Relaxed structures from a DFT study of interstitial H in a stack of monoclinic HfO2(010) between TiN(001) electrodes

They can include metastable forms and reference structures, such as a clean host or a free molecule. Learned potentials proposed many of the starting structures, and made any amorphous part.

A periodic cell (HHf56N60O112Ti60), relaxed in r2SCAN:
289
Lattice="10.59 0 0 3.6134 10.0883 0 0.1023 0.1834 29.9502" pbc="T T T"
Ti 3.246 1.377 0.038
N 10.019 4.463 0.024
Ti 7.983 4.884 0.041
N 5.914 5.291 0.05
Ti 3.848 5.795 0.01
N 12.376 6.142 0.041
Ti 10.348 6.562 0.007
Ti 6.238 7.394 0.041
Ti 8.606 9.082 0.01
N 6.532 9.467 0.033
N 9.368 0.231 0.077
Ti 7.327 0.651 0.064
N 5.262 1.078 0.082
Ti 9.656 2.352 0.087
Ti 5.66 3.168 0.069
Ti 12.026 4.097 0.081
N 10.664 8.653 0.077
Ti 4.427 9.824 0.081
Ti 12.65 8.235 0.182
N 3.212 1.496 2.111
Ti 1.159 1.914 2.112
N 9.69 2.356 2.134
N 5.583 3.186 2.138
Ti 3.534 3.615 2.09
N 1.472 4.017 2.132
Ti 10.011 4.462 2.139
N 7.95 4.873 2.124
Ti 5.896 5.291 2.128
N 3.843 5.703 2.119
N 10.317 6.55 2.135
Ti 8.26 6.967 2.131
N 6.215 7.377 2.121
Ti 4.172 7.785 2.122
N 12.683 8.226 2.143
N 8.566 9.068 2.136
Ti 6.53 9.475 2.143
N 4.457 9.899 2.134
Ti 9.374 0.268 2.167
N 7.32 0.669 2.152
Ti 5.258 1.075 2.16
Ti 7.635 2.78 2.151
Ti 12.37 6.102 2.159
Ti 10.599 8.649 2.187
N 9.365 0.242 4.248
N 1.144 1.92 4.225
Ti 9.679 2.349 4.238
N 3.515 3.6 4.247
Ti 1.463 4.026 4.24
N 4.141 7.796 4.242
Ti 12.681 8.218 4.246
Ti 4.445 9.898 4.24
Ti 7.308 0.674 4.269
N 5.255 1.085 4.274
Ti 3.203 1.502 4.253
N 7.624 2.768 4.262
Ti 5.566 3.192 4.257
N 9.994 4.447 4.264
Ti 7.938 4.867 4.267
N 5.885 5.282 4.262
Ti 3.834 5.692 4.271
N 12.366 6.12 4.267
Ti 10.307 6.538 4.277
N 8.253 6.963 4.258
Ti 6.195 7.377 4.261
N 10.619 8.649 4.258
Ti 8.558 9.064 4.27
N 6.501 9.482 4.255
Ti 9.352 0.246 6.336
Ti 1.138 1.93 6.324
Ti 10.604 8.641 6.342
N 8.55 9.067 6.328
N 4.431 9.901 6.333
N 7.299 0.668 6.382
Ti 5.248 1.085 6.395
N 3.188 1.496 6.359
N 9.661 2.341 6.358
Ti 7.604 2.779 6.37
N 5.555 3.182 6.408
Ti 3.498 3.584 6.388
N 1.451 4.019 6.368
Ti 9.982 4.431 6.402
N 7.926 4.865 6.392
Ti 5.874 5.273 6.407
N 3.823 5.687 6.387
Ti 12.36 6.119 6.385
N 10.304 6.54 6.375
Ti 8.251 6.966 6.399
N 6.186 7.375 6.375
Ti 4.136 7.784 6.361
N 12.67 8.222 6.357
Ti 6.483 9.483 6.381
Ti 8.571 9.082 8.342
Ti 3.129 1.505 8.403
N 1.121 1.918 8.414
N 7.593 2.776 8.441
Ti 1.447 3.962 8.434
Ti 10.332 6.596 8.412
Ti 6.158 7.355 8.441
N 4.134 7.787 8.432
N 10.602 8.651 8.436
Ti 4.344 9.94 8.38
N 9.33 0.237 8.502
Ti 7.343 0.649 8.454
Ti 9.657 2.268 8.454
Ti 5.553 3.172 8.532
N 3.464 3.547 8.548
Ti 7.876 4.876 8.466
Ti 3.836 5.67 8.465
Ti 12.662 8.284 8.451
N 6.437 9.481 8.54
N 5.258 1.053 8.634
N 9.959 4.426 8.566
N 12.366 6.14 8.56
N 8.291 7.007 8.559
N 5.863 5.271 8.664
H 8.318 9.184 10.172
O 3.252 1.287 10.539
O 9.629 2.244 10.482
O 6.481 7.455 10.539
O 12.667 8.285 10.498
O 4.227 9.997 10.477
O 7.351 0.654 10.577
O 11.97 4.198 10.57
O 7.944 5.166 10.622
O 3.749 5.404 10.576
O 10.373 6.422 10.638
O 5.332 3.094 10.654
Hf 9.84 4.175 10.772
Hf 6.037 9.495 10.769
Hf 5.435 0.891 10.911
Hf 12.49 6.358 10.867
Hf 8.51 7.278 10.925
Hf 9.269 0.163 11.263
Hf 3.145 3.253 11.255
Hf 5.793 5.241 11.264
O 8.942 9.11 12.222
O 5.302 6.654 12.536
O 4.602 1.595 12.717
O 1.858 2.693 12.698
O 4.174 4.197 12.803
O 9.785 4.172 12.797
O 12.562 6.122 12.848
O 6.215 9.429 12.802
O 9.429 1.397 12.945
O 6.818 4.289 12.874
O 8.595 6.716 12.877
O 3.459 9.046 12.886
O 11.499 9.254 12.906
Hf 10.078 8.048 13.744
Hf 10.841 2.703 13.811
Hf 4.878 8.046 13.802
Hf 5.543 3.049 13.902
Hf 8.375 5.078 14.124
Hf 3.928 0.159 14.159
Hf 2.957 5.176 14.275
Hf 12.816 9.958 14.323
O 5.66 1.218 14.896
O 10.064 6.252 14.852
O 10.913 1.068 14.987
O 4.578 6.24 14.972
O 8.739 8.843 15.142
O 1.589 3.827 15.197
O 9.548 3.744 15.347
O 6.918 3.774 15.344
O 6.135 8.846 15.307
O 4.288 3.739 15.38
O 11.337 8.754 15.393
O 3.476 8.71 15.497
O 2.99 1.221 15.593
O 7.384 6.246 15.598
O 8.283 1.158 15.734
O 12.667 6.229 15.783
Hf 10.939 5.19 16.341
Hf 6.559 0.155 16.374
Hf 5.676 5.209 16.373
Hf 4.871 10.155 16.437
Hf 2.959 2.896 16.826
Hf 8.263 2.899 16.819
Hf 7.444 7.922 16.778
Hf 12.706 7.924 16.904
O 1.266 1.834 17.493
O 6.542 1.845 17.523
O 5.717 6.917 17.486
O 10.959 6.869 17.543
O 8.853 9.307 17.779
O 1.745 4.278 17.922
O 4.389 4.299 17.868
O 9.68 4.29 17.861
O 3.567 9.345 17.938
O 6.237 9.325 17.939
O 7.028 4.305 17.952
O 11.49 9.334 17.999
O 3.888 1.845 18.292
O 9.167 1.852 18.336
O 8.323 6.878 18.303
O 3.039 6.883 18.367
Hf 5.622 2.918 18.98
Hf 10.902 2.909 18.962
Hf 4.777 7.933 19.003
Hf 10.045 7.942 18.981
Hf 9.149 0.126 19.437
Hf 3.024 5.137 19.425
Hf 8.315 5.132 19.42
Hf 7.477 10.205 19.408
O 5.6 1.171 20.094
O 10.889 1.181 20.075
O 4.765 6.188 20.08
O 10.032 6.215 20.109
O 1.596 3.766 20.443
O 6.026 8.825 20.446
O 6.898 3.744 20.471
O 9.535 3.748 20.54
O 8.673 8.822 20.528
O 11.314 8.805 20.498
O 4.248 3.76 20.563
O 3.386 8.815 20.556
O 2.95 1.157 20.896
O 7.364 6.204 20.877
O 12.709 6.205 20.932
O 8.232 1.155 20.965
Hf 1.178 0.16 21.565
Hf 5.67 5.142 21.582
Hf 10.955 5.149 21.556
Hf 10.099 10.218 21.596
Hf 2.95 2.86 22.024
Hf 7.368 7.921 21.97
Hf 12.679 7.949 22.002
Hf 8.279 2.871 22.081
O 1.207 1.873 22.676
O 10.982 6.837 22.74
O 5.628 6.888 22.689
O 6.511 1.802 22.816
O 9.654 4.353 23.02
O 3.494 9.412 23.042
O 6.987 4.25 23.095
O 1.793 4.262 23.091
O 4.366 4.286 23.103
O 6.173 9.34 23.059
O 8.78 9.348 23.08
O 11.452 9.309 23.118
O 8.294 6.865 23.422
O 9.31 1.839 23.542
O 3.779 1.835 23.596
O 3 6.968 23.571
Hf 4.747 8.11 24.132
Hf 5.504 2.895 24.25
Hf 10.916 3.048 24.19
Hf 9.983 7.905 24.153
Hf 3.033 5.219 24.532
Hf 8.195 5.155 24.582
Hf 7.379 10.073 24.613
Hf 12.644 10.118 24.639
O 5.226 1.249 25.528
O 11.892 4.815 25.462
O 4.744 6.568 25.522
O 0.91 1.852 25.648
O 9.387 3.784 25.62
O 6.81 3.916 25.601
O 9.636 6.352 25.581
O 8.583 8.715 25.588
O 11.174 8.883 25.569
O 5.885 9.071 25.607
O 4.161 3.977 25.731
O 3.32 8.869 25.672
O 7.993 1.346 25.774
Hf 10.014 10.139 26.626
Hf 6.014 5.427 26.897
Hf 10.53 4.872 27.02
Hf 7.902 2.864 27.211
Hf 8.477 7.267 27.222
Hf 4.567 8.14 27.186
Hf 1.133 1.825 27.633
O 8.097 5.064 27.739
O 3.157 1.821 27.823
Hf 3.698 3.75 27.772
O 6.418 7.352 27.757
O 9.853 2.803 27.896
O 5.812 3.521 27.903
O 1.617 4.034 27.897
O 4.101 5.928 27.856
O 10.353 6.642 27.945
O 4.47 9.982 27.946
O 8.885 9.155 27.985
O 7.304 1.092 28.068
N 4.238 7.989 29.794
N 1.243 2.06 29.91
N 7.763 2.973 29.927
N 3.648 3.789 29.903
N 8.375 7.151 29.894

A periodic cell (Hf56N60O112Ti60), relaxed in r2SCAN:
288
Lattice="10.59 0 0 3.6134 10.0883 0 0.1023 0.1834 29.9502" pbc="T T T"
Ti 3.247 1.376 0.039
N 10.019 4.463 0.026
Ti 7.982 4.883 0.04
Ti 3.85 5.796 0.009
N 12.376 6.142 0.042
Ti 10.348 6.562 0.007
Ti 6.239 7.393 0.043
Ti 8.606 9.083 0.01
N 6.532 9.467 0.034
N 9.368 0.232 0.079
Ti 7.329 0.652 0.064
N 5.263 1.077 0.084
Ti 9.657 2.352 0.087
Ti 5.66 3.169 0.07
Ti 12.026 4.098 0.081
N 5.914 5.292 0.05
N 10.665 8.652 0.078
Ti 4.427 9.825 0.083
Ti 12.65 8.235 0.183
N 3.213 1.495 2.112
Ti 1.16 1.914 2.113
N 9.691 2.355 2.135
N 5.584 3.186 2.137
Ti 3.535 3.613 2.092
N 1.473 4.017 2.133
Ti 10.011 4.463 2.14
N 7.952 4.873 2.124
Ti 5.898 5.291 2.131
N 3.844 5.702 2.119
N 10.318 6.55 2.136
Ti 8.261 6.967 2.135
N 6.216 7.377 2.122
Ti 4.173 7.786 2.124
N 12.684 8.225 2.144
N 8.567 9.067 2.136
Ti 6.531 9.475 2.146
N 4.458 9.898 2.135
Ti 9.375 0.267 2.17
N 7.32 0.669 2.152
Ti 5.258 1.075 2.164
Ti 7.636 2.78 2.151
Ti 12.37 6.102 2.16
Ti 10.6 8.648 2.188
N 1.146 1.919 4.227
Ti 9.681 2.348 4.242
N 3.517 3.598 4.248
Ti 1.464 4.025 4.243
N 4.143 7.796 4.243
Ti 12.681 8.217 4.248
Ti 4.446 9.898 4.238
N 9.367 0.242 4.25
Ti 7.311 0.673 4.268
N 5.256 1.083 4.276
Ti 3.203 1.502 4.255
N 7.625 2.767 4.264
Ti 5.568 3.191 4.253
N 9.995 4.446 4.265
Ti 7.939 4.867 4.267
N 5.887 5.28 4.263
Ti 3.836 5.691 4.272
N 12.368 6.119 4.268
Ti 10.309 6.537 4.279
N 8.254 6.964 4.261
Ti 6.196 7.375 4.26
N 10.619 8.649 4.261
Ti 8.559 9.064 4.269
N 6.503 9.482 4.258
Ti 9.352 0.246 6.335
Ti 1.142 1.928 6.325
Ti 10.601 8.643 6.345
N 4.434 9.9 6.339
N 7.303 0.667 6.387
Ti 5.254 1.087 6.39
N 3.192 1.494 6.363
N 9.664 2.341 6.361
Ti 7.604 2.776 6.373
N 5.557 3.181 6.415
Ti 3.502 3.581 6.386
N 1.454 4.018 6.37
Ti 9.983 4.43 6.401
N 7.928 4.864 6.394
Ti 5.877 5.269 6.402
N 3.826 5.686 6.388
Ti 12.362 6.118 6.384
N 10.306 6.541 6.377
Ti 8.254 6.968 6.398
N 6.188 7.373 6.377
Ti 4.14 7.784 6.36
N 12.673 8.221 6.359
N 8.55 9.069 6.355
Ti 6.49 9.481 6.382
Ti 3.138 1.504 8.412
N 1.127 1.917 8.413
N 7.595 2.773 8.441
Ti 1.449 3.963 8.436
Ti 10.338 6.596 8.415
Ti 6.163 7.356 8.445
N 4.141 7.784 8.426
N 10.613 8.647 8.435
Ti 8.565 9.088 8.395
Ti 4.365 9.935 8.401
N 9.339 0.236 8.497
Ti 7.343 0.645 8.475
Ti 9.665 2.267 8.458
N 3.468 3.549 8.54
Ti 7.879 4.876 8.475
Ti 3.838 5.669 8.467
Ti 12.667 8.284 8.453
N 6.446 9.478 8.532
N 5.262 1.043 8.629
Ti 5.556 3.158 8.571
N 9.963 4.425 8.56
N 5.866 5.271 8.648
N 12.37 6.141 8.554
N 8.294 7.011 8.555
O 3.256 1.3 10.535
O 9.644 2.249 10.475
O 6.475 7.426 10.539
O 12.68 8.284 10.492
O 4.257 9.99 10.456
O 7.366 0.64 10.561
O 5.323 3.135 10.638
O 11.978 4.201 10.563
O 7.947 5.145 10.598
O 3.752 5.42 10.567
O 10.377 6.417 10.625
Hf 9.837 4.189 10.776
Hf 6.091 9.481 10.78
Hf 5.429 0.768 10.923
Hf 12.493 6.357 10.874
Hf 8.52 7.333 10.89
Hf 3.162 3.251 11.249
Hf 9.294 0.166 11.25
Hf 5.806 5.248 11.255
O 8.965 9.087 12.147
O 5.287 6.652 12.54
O 4.6 1.569 12.721
O 1.861 2.696 12.7
O 4.171 4.192 12.806
O 9.787 4.178 12.795
O 6.234 9.416 12.813
O 9.431 1.397 12.935
O 6.819 4.297 12.87
O 12.559 6.126 12.852
O 8.595 6.734 12.876
O 3.461 9.056 12.879
O 11.492 9.248 12.906
Hf 10.075 8.036 13.74
Hf 10.843 2.704 13.806
Hf 4.876 8.048 13.799
Hf 5.543 3.044 13.886
Hf 8.372 5.094 14.111
Hf 3.911 0.179 14.184
Hf 2.959 5.173 14.275
Hf 12.81 9.959 14.316
O 5.641 1.228 14.916
O 10.067 6.255 14.852
O 10.907 1.072 14.987
O 4.574 6.243 14.976
O 8.733 8.848 15.127
O 1.587 3.827 15.201
O 6.913 3.774 15.338
O 9.545 3.751 15.343
O 6.125 8.851 15.318
O 4.287 3.736 15.377
O 11.332 8.754 15.395
O 3.467 8.713 15.493
O 2.972 1.228 15.605
O 7.381 6.248 15.596
O 8.275 1.161 15.725
O 12.666 6.226 15.786
Hf 10.936 5.189 16.34
Hf 6.556 0.155 16.371
Hf 5.674 5.205 16.367
Hf 4.858 10.159 16.441
Hf 2.955 2.906 16.83
Hf 8.259 2.903 16.811
Hf 7.436 7.921 16.777
Hf 12.7 7.923 16.9
O 1.261 1.838 17.498
O 6.543 1.843 17.526
O 5.715 6.915 17.487
O 10.955 6.869 17.542
O 8.847 9.306 17.774
O 1.741 4.282 17.926
O 4.385 4.301 17.868
O 9.676 4.291 17.861
O 3.56 9.345 17.938
O 6.23 9.327 17.943
O 7.025 4.305 17.95
O 11.484 9.335 18
O 3.886 1.847 18.291
O 9.165 1.852 18.331
O 8.319 6.879 18.304
O 3.035 6.885 18.368
Hf 5.62 2.918 18.976
Hf 10.897 2.911 18.962
Hf 4.774 7.933 19.001
Hf 10.04 7.942 18.978
Hf 3.859 0.118 19.406
Hf 9.144 0.128 19.434
Hf 3.021 5.139 19.426
Hf 8.311 5.133 19.418
O 5.595 1.172 20.094
O 10.882 1.183 20.077
O 4.761 6.19 20.082
O 10.029 6.216 20.109
O 1.592 3.767 20.445
O 6.021 8.825 20.448
O 6.894 3.744 20.47
O 9.53 3.75 20.541
O 8.669 8.823 20.527
O 11.309 8.805 20.499
O 4.244 3.761 20.564
O 3.382 8.817 20.556
O 2.944 1.158 20.895
O 7.361 6.203 20.878
O 12.705 6.206 20.933
O 8.227 1.156 20.963
Hf 1.173 0.16 21.563
Hf 5.667 5.142 21.58
Hf 10.951 5.151 21.555
Hf 10.095 10.219 21.593
Hf 2.947 2.861 22.022
Hf 7.365 7.922 21.968
Hf 12.676 7.951 22
Hf 8.275 2.872 22.079
O 1.204 1.873 22.677
O 10.979 6.837 22.741
O 5.626 6.888 22.689
O 6.508 1.802 22.817
O 9.652 4.353 23.021
O 3.491 9.412 23.043
O 6.985 4.25 23.095
O 1.79 4.262 23.092
O 4.364 4.287 23.104
O 6.17 9.34 23.06
O 8.777 9.348 23.08
O 11.449 9.31 23.119
O 8.291 6.866 23.423
O 9.307 1.84 23.542
O 3.778 1.836 23.596
O 2.997 6.969 23.571
Hf 4.744 8.11 24.129
Hf 5.503 2.894 24.248
Hf 10.914 3.048 24.188
Hf 9.98 7.906 24.152
Hf 3.032 5.219 24.53
Hf 8.194 5.155 24.58
Hf 7.377 10.073 24.611
Hf 12.64 10.118 24.638
O 5.223 1.25 25.528
O 11.891 4.818 25.464
O 4.743 6.569 25.523
O 0.911 1.855 25.649
O 9.385 3.784 25.622
O 6.807 3.919 25.602
O 9.634 6.353 25.582
O 8.58 8.716 25.59
O 11.172 8.884 25.57
O 5.882 9.071 25.607
O 4.157 3.977 25.733
O 3.317 8.87 25.672
O 7.989 1.348 25.773
Hf 10.012 10.14 26.626
Hf 6.013 5.427 26.898
Hf 10.53 4.873 27.018
Hf 7.901 2.865 27.209
Hf 8.476 7.267 27.222
Hf 4.569 8.144 27.181
Hf 1.133 1.826 27.632
O 8.096 5.064 27.741
O 3.157 1.821 27.826
Hf 3.698 3.749 27.771
O 6.418 7.353 27.758
O 9.852 2.802 27.898
O 5.811 3.52 27.904
O 1.616 4.034 27.898
O 4.101 5.928 27.858
O 10.352 6.642 27.946
O 4.47 9.983 27.948
O 8.885 9.155 27.988
O 7.304 1.092 28.069
N 4.239 7.989 29.799
N 1.243 2.06 29.912
N 7.764 2.973 29.928
N 3.648 3.789 29.904
N 8.375 7.151 29.897
